Relaxed point defects in Sc4AgAlSi4 (P4/m)

Each is one defect in a periodic cell, named by the atoms that it adds and removes. Nearby atoms may have rearranged, and its site needn't be the most stable one. Unless it was free, the lattice is the bulk crystal's, which may come from another functional.

One Sc vacancy (Ag6Al6Sc23Si24), relaxed in r2SCAN:
59
Lattice="6.612 6.612 0 -6.612 6.612 0 0 0 12.0604" pbc="T T T"
Sc -1.124 2.21 0
Sc -2.177 5.434 0
Sc 4.415 5.42 0
Sc -4.439 7.791 0
Sc 2.178 7.777 0
Sc -1.182 8.794 0
Sc 1.177 11.053 0
Si 2.448 5.766 1.943
Si 0.821 2.485 1.983
Al -3.289 3.296 2.014
Al 3.298 3.311 1.951
Si -0.806 4.145 1.983
Si -4.13 5.792 2.006
Ag 6.607 6.612 2.036
Si -2.463 7.433 2.008
Si 4.128 7.421 2.014
Si 0.821 9.084 2.008
Si -0.819 10.74 2.011
Ag 0.005 6.604 2.101
Sc -1.171 2.176 4.018
Sc 1.175 4.436 4.035
Sc -2.168 5.427 4.017
Sc 4.43 5.432 4.012
Sc -4.442 7.793 4.007
Sc 2.173 7.769 4.015
Sc -1.177 8.79 4.031
Sc 1.177 11.052 4.021
Si 0.826 2.475 6.03
Si -0.828 4.124 6.03
Si -4.136 5.788 6.03
Si 2.487 5.783 6.03
Ag -6.612 6.611 6.03
Ag 0.001 6.61 6.03
Si -2.485 7.432 6.03
Si 4.143 7.432 6.03
Si 0.828 9.088 6.03
Al -3.303 9.916 6.03
Al 3.303 9.911 6.03
Si -0.821 10.746 6.03
Sc -1.171 2.176 8.042
Sc 1.175 4.436 8.025
Sc -2.168 5.427 8.043
Sc 4.43 5.432 8.048
Sc 2.173 7.769 8.046
Sc -1.177 8.79 8.029
Sc 1.177 11.052 8.04
Sc -4.442 7.793 8.054
Al -3.289 3.296 10.046
Ag 0.005 6.604 9.959
Ag 6.607 6.612 10.024
Si 4.128 7.421 10.047
Si -0.819 10.74 10.05
Si 0.821 2.485 10.078
Al 3.298 3.311 10.109
Si -0.806 4.145 10.078
Si -4.13 5.792 10.054
Si 2.448 5.766 10.117
Si -2.463 7.433 10.053
Si 0.821 9.084 10.053
